Relaxed surfaces of Zn2TeSe (I-42d)

Miller indices refer to the conventional cell with roughly a = 5.9 Å, c = 11.7 Å. A slab's termination, or an adsorbate's site, needn't be the most stable one. Unless it was free, the lattice is the bulk crystal's, which may come from another functional.

A (110) slab (6 Se, 6 Te and 12 Zn atoms), relaxed in r2SCAN+rVV10:
24
Lattice="7.1745 0 0 -2.3876 6.7655 0 0 0 24.8191" pbc="T T F"
Te 2.43 3.336 6.962
Se 0.019 0.011 7.108
Zn 2.742 5.767 7.708
Zn 0.213 2.298 7.788
Zn -1.323 5.902 9.119
Zn 3.537 2.685 9.247
Se 5.902 3.44 9.302
Te 3.503 0.056 9.38
Zn -0.016 2.671 11.299
Se 2.331 3.431 11.3
Te 7.111 0.039 11.353
Zn 2.268 5.885 11.555
Zn 3.462 2.503 13.264
Se 3.525 0.048 13.519
Te 5.918 3.422 13.466
Zn -1.21 6.053 13.52
Te 2.31 3.439 15.439
Se 7.096 0.057 15.517
Zn 2.343 6.068 15.572
Zn -0.129 2.519 15.7
Zn -0.981 5.681 17.031
Zn 3.936 2.384 17.111
Se -1.175 3.394 17.711
Te 1.236 6.719 17.857

A (102) slab (10 Se, 10 Te and 20 Zn atoms), relaxed in r2SCAN+rVV10:
40
Lattice="5.8603 0 0 0 16.5704 0 0 0 22.7445" pbc="T T F"
Te 0.042 0 6.944
Te 5.848 12.368 6.943
Se 0.07 4.202 7.164
Se 0.011 8.287 7.16
Zn 4.768 2.19 7.66
Zn 4.61 14.491 7.716
Zn 4.832 6.225 7.752
Zn 4.675 10.245 7.806
Zn 1.436 12.409 9.13
Zn 1.322 8.384 9.204
Zn 1.327 16.466 9.233
Te 2.814 2.068 9.312
Zn 1.21 4.155 9.315
Te 2.814 6.23 9.334
Se 2.804 10.355 9.31
Se 2.804 14.477 9.292
Te 5.775 12.42 11.302
Zn 4.289 14.592 11.258
Se 5.781 16.566 11.302
Zn 4.433 2.069 11.372
Se 5.781 4.142 11.442
Te 5.775 8.288 11.443
Zn 4.139 10.354 11.372
Zn 4.289 6.116 11.487
Te 2.814 2.069 13.433
Se 2.804 10.353 13.435
Te 2.814 14.478 13.411
Zn 1.21 16.553 13.429
Zn 1.327 4.241 13.512
Se 2.804 6.231 13.452
Zn 1.322 12.324 13.54
Zn 1.436 8.299 13.614
Zn 4.675 10.463 14.939
Zn 4.61 6.217 15.029
Zn 4.832 14.483 14.992
Zn 4.768 1.947 15.084
Se 0.011 12.421 15.585
Se 0.07 16.506 15.581
Te 0.042 4.138 15.8
Te 5.848 8.34 15.802

A (001) slab (6 Se, 6 Te and 12 Zn atoms), relaxed in r2SCAN+rVV10:
24
Lattice="5.8603 0 0 0 5.8603 0 0 0 31.8302" pbc="T T F"
Te 5.673 0.192 8.41
Zn 1.468 4.275 8.404
Se 3.116 2.752 8.609
Zn 1.564 1.445 10.034
Zn 4.304 4.407 10.034
Te 0.013 2.941 11.544
Se 2.915 5.844 11.503
Zn 4.369 1.324 12.968
Zn 1.485 4.536 13.004
Se 5.854 0.006 14.437
Te 2.935 2.926 14.466
Zn 1.309 1.465 15.915
Zn 4.552 4.395 15.915
Te 2.935 0.004 17.364
Se 5.854 2.924 17.393
Zn 1.485 4.254 18.826
Zn 4.369 1.606 18.862
Se 2.915 2.947 20.327
Te 0.013 5.849 20.286
Zn 1.564 1.486 21.796
Zn 4.304 4.383 21.796
Se 3.116 0.178 23.221
Te 5.673 2.739 23.42
Zn 1.468 4.515 23.426
